Relaxed point defects in P2S3 (P21/c)

Each is one defect in a periodic cell, named by the atoms that it adds and removes. Nearby atoms may have rearranged, and its site needn't be the most stable one. Unless it was free, the lattice is the bulk crystal's, which may come from another functional.

Bi in place of one P atom (BiP31S48), loosely relaxed in r2SCAN+rVV10:
80
Lattice="-4.3182 0 -11.1581 0 -11.9927 0 -13.9834 0 0.1037" pbc="T T T"
S -8.712 -4.335 -10.758
S -15.717 -4.298 -10.7
P -13.357 -11.257 -10.464
P -6.325 -11.248 -10.511
S -4.379 -10.524 -10.075
S -11.423 -10.474 -10.018
S -11.781 -4.727 -9.867
S -4.795 -4.733 -9.918
P -6.348 -1.346 -9.507
P -13.317 -1.344 -9.436
P -16.783 -5.025 -9.278
P -9.789 -5.034 -9.332
S -14.611 -10.162 -9.169
S -7.571 -10.135 -9.221
S -9.435 -7.059 -8.87
S -16.42 -7.049 -8.825
S -11.354 -1.407 -8.662
S -4.391 -1.445 -8.72
P -13.153 -5.442 -8.37
P -6.158 -5.447 -8.413
P -3.823 -11.471 -8.278
P -10.831 -11.419 -8.232
S -5.601 -7.42 -7.979
S -12.607 -7.417 -7.935
S -7.566 -1.039 -7.799
S -14.53 -1.051 -7.727
S -9.369 -4.163 -7.461
S -16.36 -4.155 -7.409
P -14.175 -11.015 -7.291
P -7.184 -11.015 -7.339
P -10.647 -7.339 -7.156
P -3.638 -7.336 -7.209
S -5.194 -10.733 -6.794
S -12.189 -10.702 -6.727
S -12.562 -4.505 -6.585
S -5.566 -4.504 -6.633
P -10.616 -5.25 -6.151
P -3.618 -5.247 -6.202
S -15.246 -10.282 -5.88
S -8.26 -10.272 -5.938
S -3.049 -1.789 -5.202
S -10.066 -1.721 -5.154
P -14.682 -6.737 -4.867
P -7.696 -6.704 -4.912
S -5.756 -7.467 -4.471
S -12.737 -7.479 -4.426
S -13.124 -1.293 -4.266
S -6.076 -1.262 -4.27
P -7.671 -4.621 -3.895
P -14.668 -4.656 -3.846
P -4.061 -0.947 -3.786
S -1.938 -7.839 -3.661
P -11.13 -0.995 -3.731
S -8.95 -7.802 -3.621
S -3.625 -10.937 -3.517
S -10.775 -10.964 -3.286
S -12.708 -4.571 -3.069
S -5.706 -4.544 -3.126
P -14.498 -0.576 -2.775
P -7.478 -0.609 -2.781
P -5.164 -6.518 -2.696
P -12.145 -6.542 -2.642
S -13.945 -10.589 -2.35
S -7.173 -10.585 -2.436
S -1.892 -4.952 -2.232
S -8.883 -4.916 -2.182
S -10.715 -1.85 -1.851
S -3.649 -1.853 -1.92
P -1.511 -6.97 -1.795
P -8.544 -6.945 -1.743
P -11.983 -10.664 -1.575
Bi -4.877 -10.328 -1.34
S -6.544 -7.222 -1.195
S -13.509 -7.272 -1.144
S -13.907 -1.496 -0.978
S -6.866 -1.547 -0.995
P -11.96 -0.752 -0.552
P -4.901 -0.915 -0.51
S -2.571 -7.691 -0.355
S -9.601 -7.685 -0.322

Bi in place of one P atom (BiP31S48, charge +2), relaxed in r2SCAN+rVV10:
80
Lattice="-4.3182 0 -11.1581 0 -11.9927 0 -13.9834 0 0.1037" pbc="T T T"
S -8.699 -4.389 -10.808
S -15.775 -4.144 -10.667
P -13.374 -11.226 -10.51
P -6.627 -11.199 -10.399
S -4.637 -10.511 -10.309
S -11.533 -10.335 -9.863
S -4.846 -4.748 -9.937
S -11.79 -4.641 -9.891
P -13.339 -1.305 -9.455
P -6.523 -1.339 -9.461
P -9.81 -5.052 -9.385
S -14.756 -10.16 -9.345
P -16.831 -4.914 -9.255
S -9.519 -7.093 -8.967
S -4.471 -1.44 -8.974
S -7.658 -10.1 -8.934
S -16.365 -6.912 -8.789
P -3.849 -11.465 -8.599
S -11.434 -1.296 -8.54
P -6.198 -5.53 -8.449
P -13.175 -5.332 -8.388
P -10.988 -11.297 -8.047
S -5.531 -7.458 -7.979
S -12.711 -7.344 -8.02
S -14.702 -1.036 -7.854
S -7.503 -1.052 -7.614
S -9.345 -4.238 -7.501
P -14.452 -10.987 -7.425
S -16.476 -4.029 -7.369
P -10.739 -7.387 -7.266
P -7.038 -11.052 -7.156
P -3.588 -7.259 -7.185
S -4.98 -10.761 -6.907
S -12.525 -10.6 -6.721
S -5.678 -4.541 -6.665
S -12.522 -4.513 -6.564
P -10.596 -5.333 -6.195
P -3.704 -5.175 -6.186
S -15.644 -10.274 -6.093
S -7.957 -10.376 -5.62
S -9.858 -1.824 -5.184
P -14.685 -6.756 -4.908
P -7.66 -6.746 -4.929
S -12.97 -1.525 -4.553
S -12.773 -7.591 -4.489
S -5.71 -7.461 -4.452
S -2.073 -1.427 -4.251
S -5.363 -1.177 -4.186
P -7.684 -4.659 -3.924
P -10.985 -1.077 -3.851
P -14.569 -4.723 -3.821
S -1.99 -7.824 -3.723
S -8.91 -7.849 -3.628
S -10.832 -11.017 -3.498
S -12.608 -4.74 -3.052
S -5.734 -4.536 -3.127
P -14.309 -0.791 -3.145
P -3.705 -0.612 -3.114
S -14.131 -10.742 -2.855
S -3.44 -10.642 -2.93
P -7.099 -0.609 -2.886
P -12.141 -6.747 -2.67
P -5.153 -6.493 -2.679
S -6.999 -10.613 -2.413
S -1.825 -4.986 -2.226
S -8.922 -4.95 -2.222
P -12.209 -10.724 -1.931
S -10.76 -1.88 -1.931
P -8.548 -6.965 -1.759
P -1.537 -7.031 -1.826
S -3.519 -1.736 -1.398
S -14.055 -1.662 -1.284
S -13.549 -7.429 -1.183
S -6.545 -7.192 -1.179
S -6.822 -1.639 -1.053
Bi -5.027 -10.3 -0.781
P -12.16 -0.796 -0.794
S -2.634 -7.743 -0.403
S -9.609 -7.695 -0.332
P -5.051 -0.959 -0.143

Bi in place of one P atom (BiP31S48, charge -2), loosely relaxed in r2SCAN+rVV10:
80
Lattice="-4.3182 0 -11.1581 0 -11.9927 0 -13.9834 0 0.1037" pbc="T T T"
S -8.749 -4.274 -10.776
S -15.667 -4.476 -10.73
P -13.296 -11.511 -10.581
P -6.39 -11.281 -10.488
S -4.495 -10.45 -10.435
S -15.046 -10.542 -10.232
S -4.744 -4.865 -9.989
S -11.802 -4.674 -9.844
S -11.574 -10.489 -9.714
P -9.805 -5.01 -9.351
P -6.277 -1.348 -9.401
P -16.748 -5.137 -9.29
S -7.583 -10.174 -9.151
P -13.386 -1.337 -9.196
S -9.456 -7.047 -8.946
S -4.296 -1.627 -8.923
S -16.381 -7.133 -8.72
P -6.146 -5.506 -8.508
S -11.451 -1.404 -8.38
P -13.152 -5.413 -8.34
Bi -17.148 -11.336 -8.194
P -10.839 -11.398 -7.953
S -5.602 -7.455 -7.968
S -12.621 -7.404 -7.976
S -7.355 -0.979 -7.616
S -9.349 -4.188 -7.464
S -14.506 -0.668 -7.529
P -13.914 -10.51 -7.383
S -16.371 -4.175 -7.45
P -7.064 -10.903 -7.215
P -10.644 -7.38 -7.229
P -3.667 -7.33 -7.132
S -5.613 -4.484 -6.75
S -5.173 -10.471 -6.644
S -12.519 -4.542 -6.539
S -12.006 -10.713 -6.335
P -10.574 -5.314 -6.169
P -3.675 -5.197 -6.234
S -15.339 -9.928 -6.074
S -8.331 -10.222 -5.911
S -3.439 -1.669 -5.353
P -7.639 -6.804 -4.941
P -14.72 -6.742 -4.866
S -9.69 -1.802 -4.792
S -12.812 -7.594 -4.457
S -5.657 -7.416 -4.457
S -12.822 -1.541 -4.381
S -6.351 -1.125 -4.121
P -7.74 -4.678 -4.033
P -14.569 -4.684 -3.803
P -4.301 -0.932 -3.797
S -2.019 -7.808 -3.67
S -8.834 -7.893 -3.591
P -10.97 -1.067 -3.547
S -3.774 -10.945 -3.321
S -5.797 -4.441 -3.241
P -14.481 -0.866 -3.2
S -10.792 -11.016 -3.126
S -12.604 -4.732 -3.029
S -14.115 -10.833 -2.844
P -5.132 -6.357 -2.719
P -12.176 -6.748 -2.647
P -7.529 -0.435 -2.443
S -8.935 -4.937 -2.3
S -1.816 -4.929 -2.206
S -6.835 -10.492 -2.056
S -3.675 -1.865 -2.02
P -1.577 -6.978 -1.792
P -8.476 -6.927 -1.76
P -12.337 -10.73 -1.683
S -10.843 -1.85 -1.61
P -4.814 -10.666 -1.489
S -14.159 -1.644 -1.27
S -13.591 -7.41 -1.173
S -6.465 -7.097 -1.213
S -6.732 -1.461 -0.798
P -12.356 -0.759 -0.566
P -4.748 -0.783 -0.542
S -2.696 -7.659 -0.389
S -9.486 -7.708 -0.334

Bi in place of one P atom (BiP31S48, charge -4), loosely relaxed in r2SCAN+rVV10:
80
Lattice="-4.3182 0 -11.1581 0 -11.9927 0 -13.9834 0 0.1037" pbc="T T T"
P -13.797 -11.595 -10.838
S -15.691 -4.439 -10.67
P -6.249 -11.369 -10.567
S -8.732 -4.202 -10.54
S -11.159 -10.151 -10.118
S -4.348 -10.596 -10.028
S -4.767 -4.815 -9.907
S -11.797 -4.774 -9.709
P -13.437 -1.429 -9.561
P -6.282 -1.434 -9.576
S -14.518 -10.18 -9.404
S -7.541 -10.238 -9.285
P -16.764 -5.141 -9.24
P -9.822 -4.976 -9.144
S -11.428 -1.367 -8.959
S -16.446 -7.158 -8.771
S -9.366 -7.003 -8.773
S -4.37 -1.505 -8.67
P -10.704 -11.383 -8.561
P -6.147 -5.5 -8.404
P -3.844 -11.526 -8.217
P -13.224 -5.426 -8.146
S -5.625 -7.475 -7.958
S -7.556 -1.138 -7.863
S -14.519 -1.012 -7.798
S -12.488 -7.412 -7.75
P -14.074 -10.966 -7.502
P -7.233 -11.119 -7.401
S -16.36 -4.256 -7.389
S -9.457 -4.13 -7.243
P -3.683 -7.416 -7.123
S -12.067 -10.754 -6.981
P -10.519 -7.394 -7.045
S -5.265 -10.789 -6.785
S -5.553 -4.556 -6.637
S -12.875 -4.338 -6.503
P -3.635 -5.338 -6.156
S -15.092 -10.144 -6.085
S -8.353 -10.394 -6.024
P -10.2 -5.523 -5.806
P -8.11 -6.37 -5.288
S -2.972 -1.747 -5.164
S -10.202 -1.777 -4.952
P -14.625 -6.67 -4.896
S -5.429 -7.619 -4.56
S -12.696 -7.421 -4.416
S -6.024 -1.231 -4.356
P -7.755 -4.522 -4.031
S -13.206 -1.206 -4.048
S -8.863 -7.766 -3.86
P -14.638 -4.61 -3.89
P -4.028 -0.851 -3.798
S -1.875 -7.822 -3.69
S -3.669 -10.876 -3.52
P -11.216 -0.986 -3.521
S -5.785 -4.531 -3.326
S -10.763 -10.951 -3.141
S -12.698 -4.509 -3.063
P -5.063 -6.522 -2.928
P -7.448 -0.559 -2.902
P -12.13 -6.473 -2.642
S -7.168 -10.544 -2.539
P -14.606 -0.569 -2.479
S -8.911 -4.909 -2.302
S -1.866 -4.936 -2.25
S -13.877 -10.563 -2.087
P -8.49 -6.951 -1.95
S -3.694 -1.829 -1.948
P -1.495 -6.947 -1.834
S -10.792 -1.825 -1.626
P -11.903 -10.581 -1.4
S -6.506 -7.154 -1.372
Bi -5.014 -10.314 -1.186
S -13.494 -7.215 -1.147
S -6.918 -1.536 -1.122
S -14.178 -1.633 -0.826
S -9.545 -7.763 -0.557
P -4.97 -0.938 -0.541
S -2.569 -7.686 -0.407
P -11.554 -0.464 -0.17

Bi in place of one P atom (BiP31S48, charge -3, atomic moments summing to 0.6 μB), loosely relaxed in r2SCAN+rVV10:
80
Lattice="-4.3182 0 -11.1581 0 -11.9927 0 -13.9834 0 0.1037" pbc="T T T"
S -15.716 -4.364 -10.682
P -6.419 -11.276 -10.618
P -13.272 -11.292 -10.458
S -8.711 -4.235 -10.528
S -4.497 -10.502 -10.076
S -11.352 -10.501 -9.991
S -4.797 -4.831 -9.938
S -11.777 -4.744 -9.685
S -7.848 -10.201 -9.6
P -6.404 -1.334 -9.532
P -13.243 -1.365 -9.4
P -16.791 -5.097 -9.262
S -14.534 -10.167 -9.199
P -9.801 -5.008 -9.134
S -16.43 -7.111 -8.8
S -9.376 -7.051 -8.776
S -4.422 -1.452 -8.816
S -11.289 -1.424 -8.609
P -6.158 -5.556 -8.428
P -3.798 -11.485 -8.327
P -10.761 -11.431 -8.191
P -13.228 -5.409 -8.16
S -5.597 -7.518 -7.973
S -12.52 -7.41 -7.763
S -7.555 -0.982 -7.802
S -14.489 -1.05 -7.718
P -7.076 -10.918 -7.398
S -16.399 -4.216 -7.41
P -14.149 -11.011 -7.311
P -3.653 -7.404 -7.151
S -9.404 -4.183 -7.232
P -10.549 -7.423 -7.057
S -4.98 -10.851 -6.728
S -12.169 -10.714 -6.73
S -5.59 -4.589 -6.663
S -12.873 -4.341 -6.502
P -3.656 -5.323 -6.181
S -15.245 -10.276 -5.92
S -8.137 -10.248 -5.929
P -10.183 -5.572 -5.807
P -8.113 -6.437 -5.242
S -3.077 -1.862 -5.16
S -10.038 -1.59 -5.133
P -14.64 -6.64 -4.938
S -5.426 -7.65 -4.508
S -12.725 -7.428 -4.455
S -13.09 -1.253 -4.265
S -6.091 -1.206 -4.26
P -7.79 -4.577 -3.994
P -14.611 -4.587 -3.924
S -8.874 -7.828 -3.814
P -4.067 -0.962 -3.758
S -1.92 -7.761 -3.731
P -11.111 -0.907 -3.705
S -3.56 -10.98 -3.522
S -5.815 -4.542 -3.315
S -10.798 -10.879 -3.217
S -12.675 -4.538 -3.08
P -5.079 -6.525 -2.895
P -14.506 -0.588 -2.795
P -7.489 -0.552 -2.77
P -12.141 -6.515 -2.666
S -13.999 -10.591 -2.355
S -7.189 -10.546 -2.41
S -8.95 -4.961 -2.263
S -1.848 -4.897 -2.285
P -8.505 -7.002 -1.917
P -1.515 -6.916 -1.868
S -3.705 -1.898 -1.906
S -10.712 -1.783 -1.827
P -12.059 -10.63 -1.529
Bi -4.821 -10.269 -1.351
S -6.525 -7.174 -1.331
S -13.52 -7.244 -1.182
S -13.926 -1.504 -0.997
S -6.88 -1.535 -0.996
S -9.592 -7.824 -0.544
P -4.922 -0.889 -0.506
P -12.007 -0.729 -0.534
S -2.574 -7.674 -0.443

Bi in place of one P atom (BiP31S48, charge -1, atomic moments summing to 0.6 μB), loosely relaxed in r2SCAN+rVV10:
80
Lattice="-4.3182 0 -11.1581 0 -11.9927 0 -13.9834 0 0.1037" pbc="T T T"
S -8.764 -4.33 -10.791
S -15.719 -4.38 -10.736
P -13.475 -11.31 -10.522
P -6.181 -11.213 -10.441
S -4.28 -10.428 -10.13
S -11.553 -10.504 -9.992
S -4.794 -4.79 -9.965
S -11.828 -4.787 -9.903
S -14.836 -10.186 -9.445
P -9.828 -5.054 -9.365
P -13.419 -1.338 -9.385
P -6.261 -1.317 -9.422
P -16.79 -5.078 -9.304
S -7.502 -10.136 -9.203
S -9.447 -7.071 -8.897
S -16.434 -7.096 -8.831
S -11.413 -1.461 -8.762
S -4.34 -1.682 -8.748
P -13.182 -5.522 -8.403
P -6.151 -5.465 -8.448
P -10.732 -11.499 -8.314
S -5.627 -7.44 -7.992
Bi -3.334 -11.452 -7.915
S -12.605 -7.485 -7.945
S -7.445 -0.977 -7.696
S -14.436 -0.903 -7.581
S -9.414 -4.157 -7.508
S -16.349 -4.195 -7.435
P -7.189 -10.914 -7.259
P -13.859 -10.824 -7.292
P -10.643 -7.353 -7.169
P -3.666 -7.36 -7.225
S -5.567 -4.515 -6.664
S -11.785 -10.862 -6.599
S -12.609 -4.541 -6.634
S -5.361 -10.475 -6.487
P -10.649 -5.255 -6.196
P -3.625 -5.262 -6.23
S -8.515 -10.241 -6.014
S -14.972 -10.109 -5.843
S -3.062 -1.577 -5.185
S -10.051 -1.831 -5.045
P -14.685 -6.738 -4.887
P -7.671 -6.735 -4.949
S -5.72 -7.451 -4.484
S -12.74 -7.492 -4.445
S -6.13 -1.228 -4.317
S -13.113 -1.299 -4.234
P -14.664 -4.659 -3.867
P -7.685 -4.644 -3.945
S -8.92 -7.836 -3.656
S -1.953 -7.825 -3.686
P -11.124 -1.038 -3.659
P -4.159 -0.893 -3.744
S -10.761 -11.001 -3.226
S -3.794 -10.883 -3.25
S -5.734 -4.524 -3.151
S -12.702 -4.565 -3.097
P -14.497 -0.57 -2.756
P -7.526 -0.526 -2.835
P -12.164 -6.545 -2.665
P -5.167 -6.493 -2.702
S -6.985 -10.547 -2.395
S -13.946 -10.591 -2.344
S -8.9 -4.939 -2.236
S -1.88 -4.941 -2.249
S -3.741 -1.795 -1.895
P -8.527 -6.966 -1.785
P -1.529 -6.975 -1.81
S -10.747 -1.872 -1.772
P -5.05 -10.624 -1.553
P -11.999 -10.675 -1.533
S -13.521 -7.284 -1.167
S -6.534 -7.241 -1.223
S -6.953 -1.472 -1.05
S -13.945 -1.493 -0.958
P -5.019 -0.734 -0.577
P -12.009 -0.748 -0.489
S -9.588 -7.735 -0.382
S -2.605 -7.712 -0.403

Bi in place of one P atom (BiP31S48, charge +1, atomic moments summing to 0.6 μB), loosely relaxed in r2SCAN+rVV10:
80
Lattice="-4.3182 0 -11.1581 0 -11.9927 0 -13.9834 0 0.1037" pbc="T T T"
S -8.707 -4.313 -10.75
S -15.732 -4.293 -10.714
P -13.384 -11.245 -10.459
P -6.363 -11.247 -10.498
S -4.411 -10.519 -10.111
S -11.449 -10.454 -10.013
S -11.785 -4.701 -9.863
S -4.815 -4.725 -9.923
P -6.361 -1.347 -9.493
P -13.319 -1.331 -9.423
P -16.799 -5.015 -9.288
P -9.795 -5.012 -9.324
S -14.629 -10.165 -9.152
S -7.59 -10.128 -9.199
S -9.439 -7.037 -8.877
S -16.431 -7.037 -8.84
S -11.348 -1.367 -8.657
S -4.395 -1.439 -8.734
P -13.164 -5.418 -8.37
P -6.171 -5.438 -8.41
P -3.832 -11.456 -8.315
P -10.817 -11.379 -8.226
S -5.615 -7.414 -7.986
S -12.617 -7.396 -7.944
S -7.565 -1.033 -7.778
S -14.524 -1.051 -7.71
S -9.38 -4.148 -7.45
S -16.374 -4.148 -7.416
P -14.194 -11.013 -7.271
P -7.18 -11.009 -7.319
P -10.655 -7.329 -7.167
P -3.647 -7.332 -7.224
S -5.18 -10.717 -6.81
S -12.201 -10.687 -6.737
S -12.566 -4.498 -6.576
S -5.57 -4.507 -6.625
P -3.619 -5.25 -6.205
P -10.622 -5.247 -6.143
S -15.277 -10.3 -5.858
S -8.244 -10.267 -5.91
S -2.999 -1.744 -5.159
S -9.885 -1.658 -5.034
P -14.676 -6.718 -4.89
P -7.698 -6.702 -4.919
S -5.755 -7.459 -4.478
S -12.742 -7.47 -4.426
S -13.012 -1.312 -4.292
S -6.013 -1.251 -4.32
P -7.678 -4.628 -3.888
P -14.68 -4.657 -3.826
S -1.961 -7.842 -3.726
P -11.049 -0.956 -3.669
P -4.007 -0.906 -3.739
S -8.952 -7.802 -3.626
S -3.592 -10.912 -3.427
S -10.759 -10.922 -3.23
S -5.712 -4.545 -3.124
S -12.73 -4.588 -3.026
P -14.43 -0.613 -2.841
P -7.33 -0.551 -2.819
P -5.159 -6.516 -2.704
P -12.177 -6.566 -2.615
S -7.133 -10.539 -2.476
S -13.959 -10.612 -2.401
S -1.929 -4.991 -2.234
S -8.885 -4.933 -2.172
S -3.661 -1.899 -1.907
P -1.561 -7.019 -1.842
S -10.682 -1.815 -1.791
P -8.544 -6.963 -1.743
P -12.025 -10.65 -1.555
Bi -4.878 -10.356 -1.238
S -6.534 -7.226 -1.199
S -13.57 -7.316 -1.15
S -6.905 -1.604 -1.046
S -13.904 -1.52 -1.02
P -4.949 -1.004 -0.516
P -11.989 -0.741 -0.524
S -2.649 -7.787 -0.433
S -9.601 -7.715 -0.327

Bi in place of one P atom (BiP31S48), relaxed in HSE06:
80
Lattice="-4.3182 0 -11.1581 0 -11.9927 0 -13.9834 0 0.1037" pbc="T T T"
S -15.733 -4.332 -10.683
S -8.738 -4.302 -10.737
P -13.324 -11.283 -10.473
P -6.238 -11.192 -10.462
S -11.379 -10.55 -10.111
S -4.326 -10.448 -10.121
S -4.806 -4.808 -9.938
S -11.785 -4.721 -9.848
P -13.288 -1.344 -9.455
P -6.37 -1.276 -9.484
P -16.809 -5.055 -9.276
P -9.799 -5.01 -9.312
S -7.529 -10.098 -9.219
S -14.464 -10.16 -9.103
S -9.44 -7.013 -8.859
S -16.425 -7.054 -8.819
S -4.478 -1.684 -8.77
S -11.318 -1.449 -8.758
P -10.696 -11.49 -8.378
P -6.151 -5.501 -8.443
P -13.138 -5.421 -8.358
S -5.596 -7.456 -7.991
Bi -3.52 -11.504 -7.921
S -12.58 -7.378 -7.917
S -7.548 -0.958 -7.761
S -14.369 -1.014 -7.668
S -9.38 -4.129 -7.467
S -16.408 -4.182 -7.421
P -13.927 -11.001 -7.267
P -7.275 -10.926 -7.312
P -3.654 -7.344 -7.226
P -10.634 -7.278 -7.144
S -11.94 -10.736 -6.802
S -5.587 -4.566 -6.66
S -12.551 -4.481 -6.587
S -5.451 -10.519 -6.503
P -3.654 -5.28 -6.224
P -10.616 -5.211 -6.162
S -8.593 -10.246 -6.073
S -14.98 -10.254 -5.844
S -3.128 -1.601 -5.252
S -10.038 -1.751 -5.039
P -7.684 -6.757 -4.906
P -14.675 -6.697 -4.865
S -5.742 -7.458 -4.466
S -12.748 -7.445 -4.442
S -6.173 -1.262 -4.32
S -13.092 -1.299 -4.227
P -7.704 -4.692 -3.913
P -14.657 -4.656 -3.823
P -4.198 -0.928 -3.794
S -1.937 -7.813 -3.699
P -11.123 -1.002 -3.65
S -8.905 -7.866 -3.608
S -3.809 -10.934 -3.332
S -10.782 -10.983 -3.226
S -5.762 -4.563 -3.137
S -12.714 -4.585 -3.046
P -14.477 -0.571 -2.777
P -7.513 -0.545 -2.826
P -5.18 -6.512 -2.691
P -12.176 -6.556 -2.641
S -13.947 -10.596 -2.361
S -6.955 -10.577 -2.409
S -8.9 -4.984 -2.204
S -1.881 -4.972 -2.233
S -3.749 -1.83 -1.969
P -8.512 -6.985 -1.76
P -1.532 -6.988 -1.823
S -10.756 -1.843 -1.777
P -5.012 -10.667 -1.621
P -12.02 -10.675 -1.542
S -13.537 -7.3 -1.181
S -6.528 -7.247 -1.212
S -6.91 -1.48 -1.058
S -13.938 -1.475 -0.976
P -4.975 -0.748 -0.643
P -12.022 -0.727 -0.517
S -2.619 -7.721 -0.433
S -9.575 -7.717 -0.345

Bi in place of one P atom (BiP31S48, charge -1, atomic moments summing to 0.6 μB), relaxed in HSE06:
80
Lattice="-4.3182 0 -11.1581 0 -11.9927 0 -13.9834 0 0.1037" pbc="T T T"
S -8.777 -4.328 -10.765
S -15.73 -4.369 -10.703
P -13.468 -11.311 -10.511
P -6.174 -11.211 -10.427
S -4.261 -10.452 -10.133
S -11.557 -10.513 -9.987
S -11.823 -4.783 -9.877
S -4.795 -4.784 -9.938
S -14.852 -10.228 -9.446
P -13.418 -1.31 -9.385
P -6.256 -1.284 -9.423
P -16.802 -5.069 -9.282
P -9.836 -5.045 -9.342
S -7.472 -10.127 -9.186
S -9.449 -7.041 -8.887
S -16.44 -7.07 -8.822
S -11.427 -1.447 -8.765
S -4.345 -1.645 -8.739
P -13.167 -5.513 -8.395
P -6.14 -5.463 -8.441
P -10.754 -11.499 -8.314
S -5.612 -7.425 -7.987
Bi -3.344 -11.439 -7.932
S -12.584 -7.46 -7.949
S -7.432 -0.958 -7.707
S -14.406 -0.859 -7.584
S -9.437 -4.153 -7.5
S -16.375 -4.19 -7.433
P -7.177 -10.918 -7.269
P -13.862 -10.803 -7.326
P -10.641 -7.333 -7.174
P -3.665 -7.339 -7.225
S -5.56 -4.526 -6.665
S -11.823 -10.855 -6.624
S -12.598 -4.555 -6.628
S -5.346 -10.482 -6.508
P -10.656 -5.259 -6.2
P -3.635 -5.27 -6.238
S -8.516 -10.259 -6.047
S -14.983 -10.117 -5.874
S -3.086 -1.579 -5.179
S -10.054 -1.834 -5.005
P -14.677 -6.739 -4.879
P -7.662 -6.731 -4.94
S -12.747 -7.478 -4.45
S -5.726 -7.441 -4.491
S -6.134 -1.223 -4.292
S -13.115 -1.313 -4.215
P -14.662 -4.683 -3.867
P -7.683 -4.668 -3.943
S -8.895 -7.841 -3.658
S -1.93 -7.836 -3.689
P -4.168 -0.904 -3.734
P -11.14 -1.047 -3.638
S -10.775 -11.028 -3.223
S -3.801 -10.909 -3.248
S -5.747 -4.548 -3.154
S -12.718 -4.586 -3.098
P -14.484 -0.572 -2.759
P -7.513 -0.528 -2.821
P -12.177 -6.551 -2.671
P -5.178 -6.502 -2.71
S -13.923 -10.606 -2.361
S -6.963 -10.565 -2.383
S -1.874 -4.968 -2.261
S -8.892 -4.962 -2.245
S -3.759 -1.805 -1.898
P -8.517 -6.967 -1.804
P -1.52 -6.98 -1.833
S -10.777 -1.875 -1.765
P -5.041 -10.652 -1.557
P -11.998 -10.693 -1.532
S -13.524 -7.28 -1.19
S -6.536 -7.236 -1.246
S -13.936 -1.477 -0.961
S -6.942 -1.461 -1.046
P -5.022 -0.735 -0.589
P -12.016 -0.737 -0.495
S -9.573 -7.73 -0.405
S -2.598 -7.703 -0.431

Bi in place of one P atom (BiP31S48, charge -2), loosely relaxed in HSE06:
80
Lattice="-4.3182 0 -11.1581 0 -11.9927 0 -13.9834 0 0.1037" pbc="T T T"
S -15.681 -4.468 -10.69
S -8.764 -4.275 -10.74
P -13.297 -11.529 -10.58
P -6.37 -11.283 -10.482
S -4.472 -10.466 -10.456
S -15.054 -10.574 -10.236
S -4.745 -4.861 -9.965
S -11.803 -4.674 -9.821
S -11.62 -10.479 -9.718
P -6.264 -1.317 -9.397
P -16.765 -5.125 -9.258
P -9.819 -5.006 -9.321
S -7.541 -10.161 -9.153
P -13.386 -1.316 -9.188
S -9.461 -7.022 -8.935
S -4.291 -1.614 -8.925
S -16.39 -7.102 -8.709
P -6.124 -5.507 -8.49
S -11.453 -1.385 -8.403
P -13.133 -5.416 -8.331
Bi -17.15 -11.329 -8.213
P -10.87 -11.386 -7.98
S -12.604 -7.396 -7.971
S -5.585 -7.446 -7.961
S -7.33 -0.945 -7.622
S -9.371 -4.178 -7.458
S -14.492 -0.626 -7.54
P -13.908 -10.513 -7.429
S -16.388 -4.167 -7.44
P -7.045 -10.888 -7.239
P -10.643 -7.356 -7.227
P -3.664 -7.312 -7.132
S -5.161 -10.454 -6.668
S -5.603 -4.498 -6.737
S -12.516 -4.554 -6.532
S -12.029 -10.714 -6.369
P -10.584 -5.314 -6.18
P -3.679 -5.204 -6.241
S -15.326 -9.923 -6.115
S -8.314 -10.219 -5.943
S -3.448 -1.67 -5.316
P -14.706 -6.753 -4.858
P -7.635 -6.801 -4.933
S -9.701 -1.813 -4.752
S -12.812 -7.592 -4.459
S -5.669 -7.41 -4.468
S -12.835 -1.544 -4.363
S -6.35 -1.13 -4.091
P -7.737 -4.7 -4.03
P -14.568 -4.714 -3.809
P -4.312 -0.936 -3.771
S -1.998 -7.82 -3.678
S -8.814 -7.903 -3.598
P -10.994 -1.08 -3.53
S -3.794 -10.962 -3.31
S -5.809 -4.461 -3.243
P -14.475 -0.863 -3.188
S -10.814 -11.044 -3.126
S -12.621 -4.734 -3.034
S -14.106 -10.844 -2.833
P -12.206 -6.739 -2.655
P -5.151 -6.368 -2.734
P -7.511 -0.444 -2.427
S -8.925 -4.965 -2.31
S -1.813 -4.954 -2.224
S -6.822 -10.512 -2.042
S -3.691 -1.864 -2.009
P -1.56 -6.983 -1.823
P -8.464 -6.935 -1.787
P -12.341 -10.752 -1.678
S -10.866 -1.847 -1.607
P -4.814 -10.687 -1.483
S -14.155 -1.64 -1.275
S -13.589 -7.408 -1.183
S -6.467 -7.101 -1.237
S -6.717 -1.456 -0.785
P -12.368 -0.757 -0.571
P -4.747 -0.781 -0.543
S -9.478 -7.694 -0.363
S -2.678 -7.658 -0.426
